Relaxed point defects in BeS (F-43m)

Each is one defect in a periodic cell, named by the atoms that it adds and removes. Nearby atoms may have rearranged, and its site needn't be the most stable one. Unless it was free, the lattice is the bulk crystal's, which may come from another functional.

One S vacancy (Be27S26, charge +2), relaxed in r2SCAN:
53
Lattice="-7.303 0 7.303 0 7.303 7.303 -7.303 7.303 0" pbc="T T T"
Be -2.433 4.867 2.438
Be -0.285 2.723 2.72
Be -4.58 7.013 2.719
S -3.65 3.651 3.642
S -6.101 6.086 3.638
S -8.516 8.503 3.638
Be -2.433 2.438 4.868
Be -4.864 4.867 4.868
Be -0.002 4.867 4.868
Be -7.288 7.315 4.903
Be -2.433 7.297 4.867
Be -4.88 9.722 4.903
S -6.102 3.647 6.078
S -8.518 6.085 6.076
S -3.649 6.083 6.075
S -10.956 8.501 6.078
S -6.084 8.518 6.086
S -8.519 10.953 6.076
Be -4.585 2.717 7.016
Be -0.281 7.017 7.016
Be -7.289 4.904 7.314
Be -2.433 4.867 7.298
Be -9.7 7.313 7.314
Be -4.87 7.304 7.305
Be -7.298 9.732 7.306
Be -2.467 9.723 7.315
Be -4.879 12.134 7.314
S -8.515 3.648 8.495
S -10.956 6.087 8.495
S -6.086 6.095 8.51
S -8.51 8.518 8.509
S -3.66 8.519 8.509
S -10.955 10.949 8.528
S -6.083 10.943 8.509
S -8.516 13.39 8.529
Be -4.88 4.905 9.722
Be -7.298 7.306 9.733
Be -2.47 7.316 9.723
Be -9.698 9.722 9.723
Be -4.87 9.732 9.733
Be -7.287 12.132 9.723
S -8.518 6.084 10.944
S -10.956 8.536 10.94
S -6.084 8.519 10.936
S -13.37 10.952 10.941
S -8.517 10.952 10.944
S -10.955 13.389 10.943
Be -4.88 7.314 12.133
Be -7.289 9.723 12.133
Be -9.736 12.17 12.168
S -8.515 8.536 13.38
S -10.953 10.952 13.38
S -13.37 13.39 13.38

One S vacancy (Be27S26, charge -2), loosely relaxed in r2SCAN:
53
Lattice="-7.303 0 7.303 0 7.303 7.303 -7.303 7.303 0" pbc="T T T"
Be -7.293 4.884 2.437
Be -9.709 7.311 2.433
S -3.651 3.643 3.639
S -6.041 6.093 3.593
S -8.479 8.558 3.576
Be -7.285 7.309 4.789
Be -7.32 2.442 4.897
Be -4.898 4.831 4.889
Be -12.156 7.287 4.896
Be -9.753 9.701 4.877
S -8.503 6.096 6.007
S -6.084 8.519 6.049
S -6.1 3.616 6.096
S -3.645 6.078 6.083
S -10.969 8.498 6.081
S -8.522 10.959 6.083
Be -7.308 4.852 7.236
Be -9.75 7.292 7.234
Be -4.866 7.302 7.296
Be -7.301 9.736 7.296
Be -9.731 12.175 7.315
Be -12.663 9.349 8.046
Be -14.096 7.722 8.105
S -8.581 3.713 8.454
S -10.897 6.022 8.454
S -6.093 6.081 8.489
S -8.525 8.51 8.49
S -3.644 8.527 8.49
S -11.039 10.873 8.544
S -6.077 10.957 8.49
S -8.425 13.476 8.545
Be -7.27 2.437 9.44
Be -12.205 7.294 9.445
Be -9.737 4.868 9.717
Be -7.299 7.305 9.728
Be -9.762 9.725 9.736
Be -4.871 9.731 9.728
Be -12.177 12.155 9.74
S -8.518 6.089 10.94
S -10.994 8.476 10.874
S -6.085 8.518 10.935
S -13.429 10.937 10.886
S -8.518 10.947 10.913
S -10.952 13.394 10.913
Be -12.185 9.726 12.088
Be -9.736 12.169 12.124
Be -9.72 7.337 12.175
Be -14.571 12.2 12.184
S -10.97 10.941 13.308
S -8.51 8.539 13.377
S -13.371 13.411 13.385
Be -9.724 9.743 14.532
Be -12.168 12.186 14.534

One S vacancy (Be27S26, charge -3, atomic moments summing to 0.5 μB), loosely relaxed in r2SCAN:
53
Lattice="-7.303 0 7.303 0 7.303 7.303 -7.303 7.303 0" pbc="T T T"
Be -7.309 4.895 2.436
Be -9.67 7.291 2.412
S -8.407 8.539 3.533
S -3.631 3.63 3.646
S -6.041 6.01 3.675
Be -7.274 7.279 4.801
Be -9.669 9.673 4.823
Be -4.892 4.789 4.936
Be -12.124 7.308 4.903
S -8.501 6.078 6.027
S -10.868 8.498 6
S -6.121 3.576 6.124
S -3.652 6.065 6.084
S -6.085 8.515 6.063
S -8.51 10.968 6.08
Be -9.754 7.295 7.233
Be -7.316 4.828 7.269
Be -12.171 4.916 7.263
Be -4.864 7.291 7.299
Be -7.306 9.744 7.299
Be -9.731 12.171 7.352
Be -5.65 2.263 7.867
Be -13.77 7.638 8.01
S -8.574 3.689 8.479
S -10.902 6.038 8.484
S -6.098 6.078 8.498
S -8.53 8.514 8.495
S -3.644 8.521 8.496
S -11.044 10.893 8.507
S -6.076 10.958 8.499
S -8.434 13.444 8.516
Be -7.153 2.457 9.447
Be -12.301 7.231 9.512
Be -9.736 4.865 9.713
Be -7.308 7.305 9.737
Be -9.809 9.732 9.714
Be -4.864 9.731 9.735
Be -12.166 12.14 9.737
S -8.535 6.099 10.948
S -11.055 8.482 10.851
S -6.087 8.519 10.941
S -8.539 10.939 10.908
S -10.943 13.397 10.911
S -13.426 10.996 10.95
Be -9.79 7.36 12.136
Be -12.197 9.747 12.102
Be -9.742 12.167 12.131
Be -7.359 9.72 12.199
Be -14.564 12.24 12.23
S -8.602 8.542 13.312
S -10.985 10.959 13.33
S -13.36 13.467 13.426
Be -9.73 9.742 14.53

One Be vacancy (Be26S27, charge -1, atomic moments summing to 0.7 μB), relaxed in r2SCAN:
53
Lattice="-7.303 0 7.303 0 7.303 7.303 -7.303 7.303 0" pbc="T T T"
S -3.654 3.65 3.642
S -6.088 6.082 3.65
S -8.524 8.521 3.65
Be -4.87 4.866 4.874
Be -7.306 7.301 4.87
Be -9.742 9.737 4.874
S -6.097 3.649 6.073
S -8.526 6.081 6.076
S -3.652 6.092 6.073
S -10.96 8.51 6.073
S -6.086 8.522 6.076
S -8.515 10.954 6.072
Be -4.9 2.406 7.28
Be -7.308 4.858 7.307
Be -2.409 4.894 7.281
Be -9.75 7.299 7.307
Be -4.862 7.304 7.307
Be -7.304 9.745 7.307
S -8.527 3.65 8.51
S -10.959 6.081 8.509
S -6.089 6.084 8.51
S -8.524 8.518 8.511
S -3.653 8.522 8.509
S -10.958 10.953 8.51
S -6.086 10.953 8.51
S -13.349 8.566 8.586
S -8.565 13.34 8.586
Be -7.298 2.437 9.736
Be -9.733 4.876 9.734
Be -12.175 7.306 9.733
Be -2.437 7.296 9.733
Be -9.74 9.735 9.744
Be -4.88 9.727 9.735
Be -12.175 12.171 9.745
Be -7.314 12.166 9.736
Be -7.306 7.301 9.751
S -10.952 8.52 10.949
S -8.526 10.948 10.949
S -13.389 10.958 10.95
S -10.963 13.386 10.949
S -8.52 6.087 10.95
S -6.093 8.516 10.95
Be -9.694 7.351 12.204
Be -12.162 9.748 12.168
Be -7.359 9.693 12.202
Be -14.556 12.214 12.202
Be -9.753 12.157 12.168
Be -12.221 14.555 12.204
S -8.52 8.521 13.393
S -10.958 10.953 13.385
S -13.395 13.385 13.393
Be -9.708 9.705 14.548
Be -12.207 12.201 14.549

One interstitial S atom (Be27S28, charge -2), loosely relaxed in r2SCAN:
55
Lattice="-7.303 0 7.303 0 7.303 7.303 -7.303 7.303 0" pbc="T T T"
Be -2.426 2.425 0.072
Be -4.872 4.871 0.069
Be -2.413 0.069 2.427
Be -0.074 2.413 2.424
Be -7.232 4.886 2.427
Be -4.887 7.231 2.428
S -3.65 3.65 3.648
S -6.089 6.087 3.655
S -8.516 8.515 3.656
Be -4.858 0.05 4.871
Be -7.25 2.444 4.871
Be -4.873 4.873 4.878
Be -0.054 4.857 4.87
Be -2.443 7.248 4.873
Be -7.303 7.3 4.901
Be -9.731 9.73 4.878
S -6.086 3.656 6.088
S -8.519 6.086 6.097
S -3.656 6.086 6.09
S -10.949 8.515 6.087
S -6.087 8.519 6.095
S -8.517 10.947 6.087
Be -4.873 2.426 7.249
Be -2.426 4.872 7.249
Be -7.299 4.889 7.32
Be -9.715 7.305 7.321
Be -4.889 7.299 7.32
Be -7.306 9.715 7.322
S -10.954 10.954 8.24
S -8.518 3.652 8.515
S -10.953 6.088 8.515
S -6.074 6.074 8.539
S -13.397 8.509 8.5
S -8.532 8.532 8.54
S -3.651 8.514 8.516
S -6.087 10.95 8.518
S -8.509 13.395 8.5
Be -9.731 4.874 9.738
Be -7.304 7.303 9.727
Be -4.873 9.729 9.739
Be -9.825 9.821 9.811
Be -12.1 12.093 9.814
S -10.984 8.228 10.943
S -13.686 10.918 10.939
S -8.236 10.984 10.941
S -10.922 13.679 10.941
S -8.516 6.09 10.954
S -6.089 8.515 10.954
S -10.966 10.956 10.999
Be -12.117 9.782 12.118
Be -9.791 12.111 12.116
S -8.53 8.53 13.365
S -13.375 13.372 13.365
S -10.95 10.95 13.7
Be -7.3 7.3 14.58

One interstitial Be atom (Be28S27, charge +1, atomic moments summing to 0.4 μB), loosely relaxed in r2SCAN:
55
Lattice="-7.303 0 7.303 0 7.303 7.303 -7.303 7.303 0" pbc="T T T"
Be -4.858 4.857 0.075
Be -0.201 0.2 0.218
Be -2.212 2.211 0.218
Be -2.168 0.245 2.186
Be -0.246 2.167 2.186
Be -4.863 2.436 2.447
Be -7.28 4.852 2.446
Be -2.436 4.861 2.447
Be -4.853 7.278 2.446
S -3.642 3.64 3.643
S -6.074 6.072 3.643
S -8.51 8.509 3.698
Be -4.861 0.066 4.863
Be -7.28 2.436 4.864
Be -2.438 2.438 4.877
Be -9.651 4.854 4.862
Be -4.858 4.856 4.866
Be -0.065 4.859 4.863
Be -7.278 7.275 4.876
Be -2.436 7.277 4.863
Be -4.856 9.648 4.863
S -6.072 3.642 6.073
S -8.504 6.075 6.079
S -3.644 6.07 6.073
S -10.941 8.514 6.08
S -6.078 8.501 6.08
S -8.515 10.94 6.079
Be -4.851 2.438 7.287
Be -2.438 4.85 7.287
Be -7.278 4.863 7.287
Be -9.723 7.293 7.302
Be -4.865 7.275 7.287
Be -7.295 9.722 7.302
S -8.507 3.687 8.511
S -10.94 6.077 8.515
S -6.082 6.08 8.501
S -13.331 8.512 8.511
S -8.509 8.508 8.506
S -3.689 8.505 8.51
S -10.937 10.935 8.502
S -6.079 10.939 8.516
S -8.513 13.33 8.511
Be -4.858 4.857 9.66
Be -7.297 7.295 9.729
Be -9.722 9.72 9.729
S -8.516 6.081 10.938
S -10.936 8.5 10.938
S -6.084 8.516 10.937
S -8.502 10.935 10.938
S -13.354 10.966 10.966
S -10.969 13.354 10.966
Be -12.161 12.161 12.156
S -8.51 8.508 13.338
S -10.959 10.956 13.362
S -13.364 13.364 13.362

S in place of one Be atom (Be26S28, charge -2), loosely relaxed in r2SCAN:
54
Lattice="-7.303 0 7.303 0 7.303 7.303 -7.303 7.303 0" pbc="T T T"
Be -2.425 4.84 2.425
Be -4.661 7.086 2.633
S -3.662 3.618 3.634
S -8.53 8.478 3.588
S -6.095 6.015 3.652
Be -7.311 7.293 4.823
Be -4.878 4.845 4.879
Be -2.373 7.26 4.936
Be -9.75 9.688 4.859
S -6.102 8.506 6.048
S -6.107 3.688 6.051
S -8.548 6.096 6.051
S -3.655 6.057 6.077
S -11.008 8.484 6.076
S -8.545 10.918 6.054
Be -4.944 12.176 7.237
Be -5.043 2.314 7.318
Be -7.326 4.879 7.281
Be -9.783 7.29 7.298
Be -4.872 7.292 7.281
Be -7.335 9.723 7.279
Be -9.73 12.157 7.349
S -6.906 1.137 7.714
S -8.562 3.694 8.483
S -10.946 6.007 8.503
S -6.104 6.092 8.498
S -8.553 8.504 8.504
S -3.663 8.512 8.484
S -6.115 10.926 8.49
S -10.963 10.967 8.479
S -8.58 13.323 8.505
S -12.75 8.66 9.147
Be -7.332 2.279 9.513
Be -7.327 7.292 9.743
Be -9.768 9.749 9.732
Be -4.895 9.708 9.715
Be -12.184 12.142 9.738
Be -7.375 12.18 9.67
Be -9.731 14.518 9.68
S -8.528 6.056 10.946
S -6.115 8.514 10.943
S -13.435 10.973 10.936
S -8.542 10.973 10.919
S -10.985 13.386 10.924
S -10.839 8.479 11.066
Be -12.193 9.755 12.138
Be -9.777 12.174 12.14
Be -7.363 9.762 12.152
Be -14.56 12.152 12.177
Be -12.231 14.52 12.187
S -8.629 8.619 13.28
S -13.395 13.314 13.322
S -10.994 10.972 13.36
Be -9.774 9.763 14.545

S in place of one Be atom (Be26S28, charge -4), loosely relaxed in r2SCAN:
54
Lattice="-7.303 0 7.303 0 7.303 7.303 -7.303 7.303 0" pbc="T T T"
Be -7.32 4.867 2.505
Be -9.743 7.288 2.507
S -3.657 3.648 3.625
S -6.076 6.092 3.645
S -8.515 8.532 3.643
Be -7.309 2.508 4.865
Be -4.927 4.875 4.877
Be -12.091 7.299 4.861
Be -7.304 7.304 4.851
Be -9.735 9.677 4.876
Be -0.067 5.062 5.062
Be -2.232 7.229 5.07
S -6.075 3.656 6.084
S -8.529 6.077 6.066
S -3.857 6.054 6.072
S -10.951 8.531 6.085
S -6.088 8.519 6.078
S -8.555 10.735 6.069
S -1.052 6.237 6.326
Be -9.715 2.493 7.274
Be -12.113 4.897 7.271
Be -7.302 4.852 7.299
Be -2.289 5.008 7.28
Be -9.754 7.305 7.299
Be -4.895 7.284 7.29
Be -7.322 9.712 7.291
Be -12.205 9.705 7.385
S -8.511 3.661 8.527
S -10.947 6.097 8.526
S -6.089 6.082 8.51
S -13.4 8.509 8.514
S -8.524 8.519 8.511
S -3.637 8.51 8.493
S -10.964 10.946 8.519
S -6.097 10.974 8.491
S -8.627 13.287 8.946
Be -9.719 4.89 9.699
Be -7.304 7.304 9.706
Be -12.195 7.389 9.724
Be -14.523 9.714 9.722
Be -4.876 9.734 9.694
Be -9.779 9.736 9.76
Be -12.174 12.13 9.76
S -8.513 6.095 10.762
S -6.072 8.533 10.925
S -8.509 10.93 10.935
S -10.977 13.397 10.934
S -10.944 8.504 10.974
S -13.408 10.967 10.974
Be -12.165 9.745 12.138
Be -9.763 12.144 12.144
S -8.56 8.904 13.302
S -13.003 13.358 13.298
S -10.967 10.943 13.395

S in place of one Be atom (Be26S28, charge -1, atomic moments summing to 0.7 μB), loosely relaxed in r2SCAN:
54
Lattice="-7.303 0 7.303 0 7.303 7.303 -7.303 7.303 0" pbc="T T T"
Be -2.422 4.81 2.414
Be -4.804 7.221 2.518
Be -7.27 9.751 2.514
S -3.654 3.616 3.637
S -6.096 6.051 3.644
S -8.513 8.491 3.637
Be -2.504 7.22 4.819
Be -4.882 4.849 4.872
Be -7.3 7.284 4.865
Be -9.739 9.699 4.874
Be -4.872 9.738 4.887
Be -7.314 12.167 4.907
S -6.08 3.658 6.078
S -3.673 6.046 6.075
S -8.522 6.074 6.087
S -10.965 8.498 6.095
S -6.09 8.505 6.081
S -8.536 10.923 6.078
S -7.059 0.868 7.215
Be -7.292 4.851 7.303
Be -9.745 7.289 7.314
Be -4.867 7.281 7.3
Be -7.314 9.727 7.308
Be -2.48 9.715 7.267
Be -12.133 9.762 7.329
Be -9.718 12.169 7.346
Be -4.911 12.166 7.301
S -8.495 3.592 8.495
S -10.95 6.048 8.519
S -6.09 6.073 8.523
S -8.53 8.505 8.525
S -3.654 8.493 8.506
S -6.098 10.929 8.517
S -10.93 10.977 8.523
S -8.59 13.296 8.546
S -13.075 8.693 8.827
Be -4.883 9.703 9.733
Be -7.365 12.176 9.701
Be -9.712 14.531 9.702
Be -7.314 7.284 9.751
Be -9.739 9.746 9.75
Be -12.156 12.173 9.758
S -8.538 6.038 10.93
S -8.521 10.972 10.942
S -10.957 8.502 10.963
S -6.101 8.498 10.957
S -13.393 10.986 10.993
S -10.957 13.398 10.96
Be -7.335 9.738 12.154
Be -9.749 12.169 12.169
Be -12.196 14.562 12.195
S -8.776 8.617 13.12
S -13.353 13.302 13.328
S -10.977 10.974 13.398

S in place of one Be atom (Be26S28, charge -3, atomic moments summing to 0.7 μB), loosely relaxed in r2SCAN:
54
Lattice="-7.303 0 7.303 0 7.303 7.303 -7.303 7.303 0" pbc="T T T"
Be -7.316 4.87 2.513
Be -9.733 7.286 2.511
S -3.654 3.649 3.634
S -6.075 6.096 3.653
S -8.51 8.532 3.653
Be -7.301 2.489 4.878
Be -4.925 4.864 4.872
Be -12.114 7.302 4.88
Be -7.297 7.309 4.863
Be -9.74 9.685 4.874
S -6.078 3.654 6.091
S -8.518 6.087 6.082
S -3.853 6.056 6.073
S -10.949 8.529 6.091
S -6.082 8.525 6.086
S -8.547 10.756 6.078
S -1.138 6.177 6.175
Be -9.715 2.473 7.291
Be -12.131 4.892 7.292
Be -7.296 4.857 7.31
Be -9.747 7.31 7.31
Be -4.89 7.295 7.303
Be -7.309 9.719 7.305
Be -9.625 12.285 7.338
Be -12.192 9.717 7.385
S -8.507 3.649 8.52
S -10.955 6.1 8.52
S -6.076 6.085 8.513
S -13.383 8.527 8.521
S -8.519 8.532 8.514
S -3.636 8.508 8.507
S -10.951 10.959 8.527
S -6.093 10.969 8.509
S -8.577 13.326 8.87
Be -9.734 4.873 9.677
Be -7.292 7.314 9.691
Be -12.196 7.38 9.722
Be -14.529 9.714 9.724
Be -4.869 9.734 9.715
Be -9.763 9.745 9.762
Be -12.166 12.146 9.763
S -8.517 6.092 10.71
S -6.074 8.529 10.941
S -10.947 8.515 10.968
S -8.514 10.94 10.96
S -13.396 10.967 10.971
S -10.967 13.392 10.961
Be -12.161 9.751 12.156
Be -9.748 12.159 12.171
Be -7.323 5.006 12.272
Be -9.608 7.285 12.266
S -8.547 8.818 13.331
S -13.096 13.368 13.339
S -10.955 10.955 13.398

Be in place of one S atom (Be28S26, charge +4), loosely relaxed in r2SCAN:
54
Lattice="-7.303 0 7.303 0 7.303 7.303 -7.303 7.303 0" pbc="T T T"
Be -7.535 7.074 2.648
Be -0.243 2.838 2.674
Be -4.471 7.061 2.674
S -3.634 3.674 3.615
S -6.076 6.134 3.604
S -8.476 8.535 3.602
Be -9.721 4.887 4.849
Be -2.524 2.545 4.957
Be -4.76 4.78 4.959
Be -7.266 7.343 5.051
S -6.088 3.662 6.07
S -8.51 6.1 6.07
S -3.635 6.111 6.061
S -10.948 8.521 6.071
S -6.051 8.558 6.085
S -8.497 10.974 6.061
Be -0.24 7.063 6.901
Be -4.611 2.698 7.046
Be -2.518 4.787 7.204
Be -7.266 4.931 7.309
Be -9.678 7.343 7.309
Be -4.873 7.317 7.305
Be -7.293 9.735 7.306
S -8.507 3.68 8.464
S -10.929 6.102 8.463
S -6.071 6.116 8.498
S -8.493 8.537 8.498
S -3.661 8.562 8.471
S -6.047 10.946 8.472
S -10.948 10.964 8.519
S -8.477 13.436 8.505
Be -9.702 4.907 9.718
Be -4.876 4.932 9.703
Be -7.281 7.326 9.718
Be -2.624 7.358 9.704
Be -9.677 9.732 9.702
Be -4.871 9.737 9.725
Be -7.251 11.983 9.704
S -8.501 6.107 10.926
S -6.07 8.539 10.919
S -10.93 8.568 10.933
S -13.343 10.982 10.934
S -8.503 10.96 10.934
S -10.951 13.409 10.934
Be -7.29 4.903 12.138
Be -9.706 7.318 12.137
Be -4.876 7.344 12.116
Be -7.265 9.732 12.115
Be -12.155 9.757 12.189
S -8.51 8.568 13.353
S -10.93 10.981 13.356
S -13.343 13.401 13.352
Be -9.752 9.76 14.584
Be -12.151 12.157 14.585

Be in place of one S atom (Be28S26, charge -2), loosely relaxed in r2SCAN:
54
Lattice="-7.303 0 7.303 0 7.303 7.303 -7.303 7.303 0" pbc="T T T"
Be -4.864 2.443 2.439
Be -7.28 4.942 2.445
Be -2.448 4.858 2.422
Be -9.667 7.329 2.443
Be -4.868 7.276 2.473
Be -7.319 9.753 2.471
S -3.662 3.643 3.68
S -6.058 6.052 3.73
S -8.553 8.551 3.727
Be -4.894 4.831 4.933
Be -7.307 7.301 4.877
Be -2.449 7.31 4.873
Be -9.778 9.714 4.933
Be -4.876 9.731 4.854
Be -7.298 12.159 4.871
S -6.135 3.602 6.081
S -8.533 6.078 6.098
S -3.643 6.073 6.119
S -11.009 8.478 6.089
S -6.087 8.522 6.105
S -8.535 10.965 6.119
Be -6.987 0.309 7.071
Be -5.38 1.94 7.183
Be -9.703 2.449 7.31
Be -7.332 4.82 7.324
Be -12.161 4.906 7.31
Be -9.79 7.277 7.326
Be -4.865 7.294 7.323
Be -7.315 9.743 7.324
Be -9.722 12.189 7.392
S -6.095 6.067 8.517
S -8.541 8.513 8.518
S -3.636 8.527 8.517
S -11.004 10.908 8.515
S -6.083 10.973 8.517
S -8.396 13.516 8.51
S -8.55 3.661 8.553
S -10.951 6.057 8.553
Be -13.537 8.373 8.819
Be -7.32 7.288 9.737
Be -9.797 9.745 9.738
Be -12.165 12.116 9.738
S -6.091 8.517 10.925
S -8.533 10.983 10.904
S -10.928 13.381 10.904
S -8.535 6.074 10.956
S -10.945 8.499 10.982
S -13.408 10.969 10.985
Be -7.344 9.765 12.133
Be -12.145 14.57 12.134
Be -9.737 12.176 12.164
S -8.541 8.541 13.32
S -13.367 13.368 13.314
S -10.953 10.958 13.38

Be in place of one S atom (Be28S26, charge -4), loosely relaxed in r2SCAN:
54
Lattice="-7.303 0 7.303 0 7.303 7.303 -7.303 7.303 0" pbc="T T T"
Be -4.928 4.938 0.008
Be -7.256 7.297 0.047
Be -4.898 2.437 2.468
Be -7.318 4.883 2.468
Be -9.696 7.292 2.463
Be -5.06 7.45 2.571
S -3.653 3.652 3.635
S -8.417 8.491 3.554
S -6.106 6.033 3.716
Be -9.68 9.642 4.753
Be -7.284 12.071 4.793
Be -4.915 4.828 4.886
Be -9.774 4.888 4.908
Be -12.193 7.322 4.936
Be -7.346 7.289 4.852
Be -2.422 7.331 4.913
Be -4.869 9.757 4.902
Be -7.309 2.438 4.965
S -10.946 8.56 5.988
S -8.537 10.913 6.046
S -6.123 3.709 6.113
S -8.582 6.122 6.112
S -3.661 6.072 6.092
S -6.106 8.504 6.101
Be -9.717 2.479 7.338
Be -7.373 4.862 7.335
Be -4.887 7.297 7.333
Be -9.886 7.357 7.294
Be -7.341 9.73 7.319
Be -9.743 12.147 7.329
Be -5.286 2.698 7.736
Be -12.998 8.162 8.147
S -8.582 3.707 8.51
S -6.116 6.102 8.542
S -8.59 8.534 8.53
S -3.662 8.518 8.537
S -6.121 10.949 8.527
S -10.967 11.036 8.545
S -8.541 13.338 8.501
S -11.061 6.152 8.55
Be -13.839 9.216 9.456
Be -9.787 4.878 9.666
Be -7.342 7.32 9.749
Be -9.83 9.742 9.758
Be -12.194 12.16 9.775
S -8.551 6.068 10.941
S -13.354 10.876 10.927
S -10.935 8.516 11.045
S -6.129 8.531 10.975
S -8.553 10.949 10.988
S -10.976 13.409 10.969
S -13.457 13.331 13.308
S -8.542 8.507 13.423
S -10.984 10.98 13.426

Be in place of one S atom (Be28S26, charge +3, atomic moments summing to 0.4 μB), relaxed in r2SCAN:
54
Lattice="-7.303 0 7.303 0 7.303 7.303 -7.303 7.303 0" pbc="T T T"
Be -7.273 7.335 2.369
Be -0.156 2.693 2.587
Be -4.616 7.149 2.586
S -3.637 3.669 3.617
S -6.1 6.127 3.601
S -8.482 8.51 3.602
Be -2.497 2.529 4.928
Be -4.777 4.808 4.927
Be -9.729 4.88 4.857
Be -7.287 7.322 4.985
S -6.089 3.665 6.067
S -8.515 6.094 6.074
S -3.641 6.107 6.065
S -10.945 8.519 6.068
S -6.069 8.539 6.075
S -8.501 10.968 6.065
Be -4.631 2.677 7.064
Be -0.135 7.169 7.085
Be -2.498 4.806 7.216
Be -7.278 4.916 7.313
Be -9.694 7.33 7.314
Be -4.874 7.317 7.306
Be -7.292 9.733 7.306
S -8.507 3.666 8.479
S -10.943 6.101 8.48
S -6.076 6.111 8.502
S -8.499 8.533 8.502
S -3.652 8.542 8.491
S -10.951 10.961 8.524
S -6.066 10.954 8.491
S -8.497 13.414 8.526
Be -9.708 4.901 9.723
Be -4.885 4.916 9.717
Be -7.291 7.319 9.726
Be -2.563 7.324 9.721
Be -9.695 9.723 9.717
Be -4.873 9.734 9.725
Be -7.285 12.042 9.72
S -8.507 6.101 10.934
S -10.945 8.55 10.938
S -6.075 8.533 10.925
S -13.362 10.968 10.939
S -8.515 10.951 10.943
S -10.96 13.398 10.943
Be -4.883 7.33 12.132
Be -7.279 9.726 12.133
Be -7.296 4.903 12.151
Be -9.707 7.311 12.152
Be -12.161 9.751 12.186
S -8.505 8.553 13.378
S -10.939 10.973 13.364
S -13.359 13.406 13.377
Be -9.75 9.753 14.593
Be -12.159 12.161 14.593

Be in place of one S atom (Be28S26, charge +1, atomic moments summing to 0.5 μB), loosely relaxed in r2SCAN:
54
Lattice="-7.303 0 7.303 0 7.303 7.303 -7.303 7.303 0" pbc="T T T"
Be -6.983 7.627 2.093
Be -4.866 2.442 2.437
Be -0.085 2.476 2.401
Be -2.488 0.03 2.46
S -6.096 6.11 3.649
S -3.651 3.664 3.655
S -8.532 8.526 3.675
Be -2.47 2.484 4.928
Be -4.827 4.858 4.916
Be -7.309 7.312 4.938
S -6.095 3.655 6.094
S -8.525 6.082 6.08
S -3.635 6.11 6.085
S -10.972 8.513 6.105
S -6.08 8.533 6.08
S -8.508 10.978 6.088
Be -7.218 0.034 7.241
Be -4.713 2.603 7.158
Be -9.73 2.441 7.288
Be -7.313 4.886 7.326
Be -2.435 4.88 7.268
Be -9.724 7.295 7.322
Be -4.869 7.32 7.313
Be -7.294 9.743 7.313
S -8.541 3.665 8.5
S -10.933 6.054 8.49
S -6.084 6.099 8.506
S -8.513 8.524 8.504
S -3.644 8.537 8.512
S -10.943 10.974 8.525
S -6.074 10.965 8.51
S -8.45 13.468 8.56
Be -9.723 4.878 9.732
Be -4.896 4.884 9.74
Be -12.136 7.225 9.652
Be -7.298 7.312 9.734
Be -9.726 9.715 9.736
Be -7.281 12.125 9.756
S -8.513 6.095 10.937
S -10.984 8.503 10.887
S -6.078 8.529 10.94
S -13.407 10.931 10.901
S -8.521 10.95 10.945
S -10.96 13.387 10.945
Be -7.293 4.874 12.139
Be -9.727 7.318 12.142
Be -12.179 9.727 12.129
Be -4.877 7.308 12.154
Be -7.296 9.73 12.158
Be -9.743 12.165 12.171
S -10.961 10.934 13.349
S -8.49 8.53 13.383
S -13.367 13.39 13.364
Be -12.156 12.164 14.585

Be in place of one S atom (Be28S26, charge -3, atomic moments summing to 0.4 μB), loosely relaxed in r2SCAN:
54
Lattice="-7.303 0 7.303 0 7.303 7.303 -7.303 7.303 0" pbc="T T T"
Be -4.925 4.927 0.023
Be -7.281 7.297 0.016
Be -4.898 2.439 2.467
Be -7.334 4.921 2.466
Be -9.727 7.314 2.495
Be -5.033 7.462 2.524
S -3.675 3.646 3.655
S -6.123 6.085 3.706
S -8.539 8.499 3.657
Be -7.295 12.039 4.764
Be -9.785 4.894 4.922
Be -4.92 4.876 4.871
Be -7.389 7.311 4.872
Be -2.426 7.318 4.894
Be -9.758 9.654 4.852
Be -7.334 2.444 4.951
Be -12.245 7.308 4.975
S -6.123 3.722 6.083
S -8.592 6.123 6.136
S -3.665 6.087 6.09
S -6.11 8.519 6.099
S -11.056 8.573 6.144
S -8.546 10.919 6.061
Be -9.712 2.462 7.343
Be -7.386 4.856 7.338
Be -4.887 7.305 7.326
Be -7.342 9.737 7.317
Be -9.724 12.187 7.328
Be -9.874 7.326 7.352
Be -5.051 2.593 7.5
Be -13.006 8.137 8.097
S -8.519 3.635 8.519
S -6.11 6.094 8.541
S -8.569 8.531 8.543
S -3.677 8.521 8.54
S -10.92 11.032 8.535
S -6.134 10.959 8.542
S -8.554 13.393 8.519
S -11.035 6.104 8.577
Be -13.717 9.348 9.305
Be -9.749 4.824 9.666
Be -7.345 7.297 9.767
Be -9.795 9.753 9.782
Be -12.163 12.172 9.783
S -8.548 6.041 10.936
S -13.337 10.854 10.869
S -10.932 8.511 11.023
S -6.133 8.529 10.982
S -8.551 10.976 10.992
S -10.999 13.422 10.999
Be -12.161 9.749 12.186
S -13.482 13.281 13.311
S -8.551 8.503 13.403
S -10.987 10.965 13.429
